Relaxed structures: Imm2 Cu2SnTe3(010) on Fm-3m Cu(110)

1 cell of Cu2SnTe3(010) on 3 of Cu(110), with [100] along [1-1-2]; the film is strained by +2.4% and +0.5% in the plane and −1.1% along its normal. The learned potential PET-MAD placed the film on the substrate, for up to three pairs of terminations. DFT then relaxed up to 6 Å on each side of the interface, with the rest of the substrate held and the rest of the film rigid, and the same atoms of each slab alone.

The interface (34 Cu, 2 Sn and 6 Te atoms), relaxed in r2SCAN+rVV10:
42
Lattice="2.5239 3.5694 0 -5.0479 3.5694 0 0 0 38.4" pbc="T T F"
Cu -1.258 1.783 7.542
Cu -3.782 5.352 7.542
Cu -1.258 5.352 7.542
Cu -5.044 3.568 8.677
Cu -2.52 3.568 8.677
Cu 0.004 3.568 8.677
Cu -1.257 1.785 9.975
Cu -3.781 5.354 9.975
Cu -1.257 5.354 9.975
Cu -5.046 3.569 11.21
Cu -2.523 3.569 11.21
Cu 0.001 3.569 11.21
Cu -1.262 1.785 12.448
Cu 1.262 1.785 12.448
Cu -1.262 5.354 12.448
Cu -0.002 0.003 13.69
Cu -2.526 3.563 13.7
Cu 0.001 3.571 13.704
Cu -1.261 1.788 14.959
Cu -3.784 5.353 14.954
Cu -1.267 5.354 14.953
Cu -2.523 3.576 16.204
Cu -0.002 3.573 16.204
Cu -2.524 7.133 16.199
Cu 1.244 1.792 17.441
Cu -1.275 1.793 17.481
Cu -1.236 5.347 17.487
Cu -2.475 3.543 18.724
Cu -0.005 3.601 18.734
Cu 2.516 3.563 18.698
Cu -1.188 5.34 20.012
Te 1.198 1.762 20.162
Sn -0.737 3.423 21.954
Te -3.457 2.688 22.495
Te 0.486 2.618 24.443
Cu -4.78 3.664 24.523
Te -3.246 2.591 26.277
Cu -0.874 3.59 26.4
Te 0.296 2.772 28.564
Sn -4.509 3.492 28.596
Cu -1.25 3.874 30.226
Te -3.359 2.688 30.952

The strained slab of Imm2 Cu2SnTe3(010) alone (4 Cu, 2 Sn and 6 Te atoms), relaxed in r2SCAN+rVV10:
12
Lattice="2.5239 3.5694 0 -5.0479 3.5694 0 0 0 25.6" pbc="T T F"
Te 0.44 2.709 7.251
Cu 0.013 0.334 7.966
Te -3.498 2.812 9.63
Sn -0.717 3.522 9.607
Cu -4.656 3.627 11.795
Te 0.549 2.624 11.921
Te -3.243 2.623 13.695
Cu -0.871 3.622 13.818
Te 0.299 2.804 15.983
Sn -4.506 3.524 16.014
Cu -1.248 3.906 17.645
Te -3.356 2.72 18.37
